Relaxed crystal structures

TiV2C2 (R-3m), relaxed in LDA:
{"group": "R-3m", "cell": {"a": 2.915, "c": 20.608}, "sites": [["Ti", "3a", 0, 0, 0], ["V", "6c", 0, 0, 0.2197], ["C", "6c", 0, 0, 0.3965]]}

HfV2C2 (R-3m), relaxed in r2SCAN:
{"group": "R-3m", "cell": {"a": 3.05, "c": 21.565}, "sites": [["Hf", "3a", 0, 0, 0], ["V", "6c", 0, 0, 0.2186], ["C", "6c", 0, 0, 0.4009]]}

Ti5V4C6 (C2/m), relaxed in r2SCAN:
{"group": "C2/m", "cell": {"a": 5.169, "b": 9.061, "c": 7.148, "beta": 99.64}, "sites": [["Ti", "2a", 0, 0, 0], ["Ti", "4g", 0, 0.3347, 0], ["Ti", "4i", 0.7454, 0, 0.3439], ["V", "8j", 0.7432, 0.3311, 0.331], ["C", "4i", 0.3699, 0, 0.1867], ["C", "8j", 0.3791, 0.3309, 0.1854]]}

ScV2C2 (R-3m), relaxed in r2SCAN:
{"group": "R-3m", "cell": {"a": 3.028, "c": 21.782}, "sites": [["Sc", "3a", 0, 0, 0], ["V", "6c", 0, 0, 0.2196], ["C", "6c", 0, 0, 0.4025]]}

TaV2C2 (R-3m), relaxed in r2SCAN:
{"group": "R-3m", "cell": {"a": 3.02, "c": 21.026}, "sites": [["Ta", "3a", 0, 0, 0], ["V", "6c", 0, 0, 0.2195], ["C", "6c", 0, 0, 0.3985]]}

V12C7 (R3m), no spin, relaxed in r2SCAN:
{"group": "R3m", "cell": {"a": 5.796, "c": 20.439}, "sites": [["V", "3a", 0, 0, 0], ["V", "9b", 0.5041, 0.4959, -0.0031], ["V", "3a", 0, 0, 0.2195], ["V", "9b", 0.5004, 0.4996, 0.2191], ["V", "3a", 0, 0, 0.7763], ["V", "9b", 0.4994, 0.5006, 0.7792], ["C", "9b", 0.5002, 0.4998, 0.3925], ["C", "3a", 0, 0, 0.6062], ["C", "9b", 0.501, 0.499, 0.6056]]}

Ti4V8C7 (R3m), no spin, relaxed in r2SCAN:
{"group": "R3m", "cell": {"a": 5.879, "c": 20.997}, "sites": [["Ti", "3a", 0, 0, 0], ["Ti", "9b", 0.5034, 0.4966, -0.0023], ["V", "3a", 0, 0, 0.2188], ["V", "9b", 0.5007, 0.4993, 0.2186], ["V", "3a", 0, 0, 0.7775], ["V", "9b", 0.4967, 0.5033, 0.7813], ["C", "9b", 0.4999, 0.5001, 0.3957], ["C", "3a", 0, 0, 0.6032], ["C", "9b", 0.5007, 0.4993, 0.6032]]}

Ti5V4C6 (P21/m), relaxed in r2SCAN:
{"group": "P2_1/m", "cell": {"a": 5.059, "b": 9.072, "c": 7.382, "beta": 92.97}, "sites": [["Ti", "2e", 0.4173, 0.25, 0.3308], ["Ti", "4f", 0.4073, 0.5836, 0.3303], ["V", "2e", 0.1121, 0.25, 0.6468], ["Ti", "4f", 0.1009, 0.5827, 0.6584], ["V", "2e", 0.7364, 0.25, 0.0183], ["V", "4f", 0.7416, 0.5837, 0.0247], ["C", "2e", 0.7604, 0.25, 0.5058], ["C", "4f", 0.7495, 0.5859, 0.5013], ["C", "2e", 0.4211, 0.25, 0.8393], ["C", "4f", 0.4301, 0.5836, 0.8454]]}

TiV2C2 (P-3m1), relaxed in r2SCAN:
{"group": "P-3m1", "cell": {"a": 2.984, "c": 6.957}, "sites": [["Ti", "1a", 0, 0, 0], ["V", "2d", "1/3", "2/3", 0.6678], ["C", "2d", "1/3", "2/3", 0.19]]}

Ti5V4C6 (C2/m), relaxed in r2SCAN:
{"group": "C2/m", "cell": {"a": 5.167, "b": 8.948, "c": 21.604, "beta": 94.42}, "sites": [["Ti", "2a", 0, 0, 0], ["Ti", "4g", 0, 0.3209, 0], ["Ti", "4i", 0.3635, 0, 0.1175], ["Ti", "8j", 0.3828, 0.3272, 0.1189], ["Ti", "4i", 0.8272, 0, 0.4401], ["Ti", "8j", 0.8075, 0.3268, 0.4402], ["V", "4i", 0.7441, 0, 0.226], ["V", "8j", 0.7452, 0.3338, 0.2282], ["V", "4i", 0.4461, 0, 0.3325], ["V", "8j", 0.4454, 0.3333, 0.33], ["C", "8j", 0.6886, 0.3333, 0.0576], ["C", "4i", 0.0622, 0, 0.1778], ["C", "8j", 0.0618, 0.3332, 0.1777], ["C", "4i", 0.1279, 0, 0.3808], ["C", "8j", 0.1284, 0.333, 0.3808], ["C", "4h", 0, 0.1667, 0.5]]}

Ti5V4C6 (C2/m), no spin, relaxed in r2SCAN:
{"group": "C2/m", "cell": {"a": 5.152, "b": 8.994, "c": 21.635, "beta": 97.47}, "sites": [["Ti", "2a", 0, 0, 0], ["Ti", "4g", 0, 0.32, 0], ["Ti", "4i", 0.3894, 0, 0.1181], ["Ti", "8j", 0.409, 0.327, 0.1196], ["Ti", "4i", 0.8146, 0, 0.4395], ["Ti", "8j", 0.7939, 0.3262, 0.4397], ["V", "4i", 0.7984, 0, 0.2269], ["V", "8j", 0.7984, 0.3334, 0.2289], ["V", "4i", 0.4045, 0, 0.3318], ["V", "8j", 0.4044, 0.333, 0.3294], ["C", "8j", 0.701, 0.3339, 0.0577], ["C", "4i", 0.1019, 0, 0.178], ["C", "8j", 0.1014, 0.3333, 0.1781], ["C", "4i", 0.1012, 0, 0.3808], ["C", "8j", 0.1017, 0.3331, 0.3807], ["C", "4h", 0, 0.166, 0.5]]}
